Relaxed surfaces of Bi4Si3O12 (I-43d)

Miller indices refer to the conventional cell with roughly a = 10.3 Å. A slab's termination, or an adsorbate's site, needn't be the most stable one. Unless it was free, the lattice is the bulk crystal's, which may come from another functional.

A (100) slab (16 Bi, 48 O and 12 Si atoms), relaxed in r2SCAN with the first 36 atoms held:
76
Lattice="10.3117 0 0 0 10.3117 0 0 0 27.2012" pbc="T T F"
O 5.771 6.519 11.413
O 4.541 8.949 11.413
O 9.921 6.371 11.637
O 0.391 9.097 11.637
Bi 1.713 6.869 11.888
Bi 8.599 8.599 11.888
O 2.187 0.615 12.237
O 8.125 4.541 12.237
Si 5.156 7.734 12.312
O 8.349 0.391 12.386
O 1.963 4.765 12.386
Bi 4.291 0.865 12.736
Bi 6.021 4.291 12.736
O 6.519 2.187 12.986
O 3.793 2.969 12.986
O 3.941 7.119 13.21
O 6.371 8.349 13.21
Si 7.734 1.289 13.601
Si 2.578 3.867 13.601
O 1.215 7.119 13.991
O 9.097 8.349 13.991
O 8.949 2.187 14.215
O 1.363 2.969 14.215
Bi 0.865 0.865 14.466
Bi 9.447 4.291 14.466
O 7.119 0.391 14.815
O 3.193 4.765 14.815
Si 0 7.734 14.89
O 2.969 0.615 14.964
O 7.343 4.541 14.964
Bi 3.443 6.869 15.314
Bi 6.869 8.599 15.314
O 5.547 6.371 15.564
O 4.765 9.097 15.564
O 9.697 6.519 15.788
O 0.615 8.949 15.788
O 7.781 10.194 7.808
O 5.621 8.42 8.373
O 5.785 2.191 8.613
Si 7.067 9.078 8.764
Bi 7.701 1.5 9.202
O 3.376 3.421 9.228
O 7.886 7.792 9.291
Bi 6.432 6.148 9.359
Bi 4.237 9.861 9.415
Si 4.784 2.831 9.748
O 8.216 5.214 9.726
O 2.299 9.25 10.007
O 0.67 1.071 10.13
O 6.768 10.099 10.075
O 10.204 3.908 10.546
O 5.674 3.877 10.62
O 4.37 1.491 10.67
Bi 1.72 2.904 10.705
Si 9.141 5.021 11.032
Si 1.368 10.18 10.955
Si 3.986 0.135 16.169
Si 6.524 5.287 16.247
Bi 6.876 2.251 16.496
O 9.526 3.665 16.531
O 0.518 1.279 16.581
O 5.048 1.248 16.655
O 5.826 4.085 17.071
O 1.612 5.369 17.126
O 7.455 6.218 17.194
Si 9.939 2.325 17.453
O 3.06 10.254 17.475
Bi 9.393 5.606 17.786
Bi 1.276 9.32 17.842
O 2.73 7.675 17.91
O 8.532 1.735 17.973
Bi 2.545 3.656 17.999
Si 1.911 6.389 18.437
O 0.629 2.965 18.588
O 0.465 7.048 18.828
O 2.625 5.273 19.393
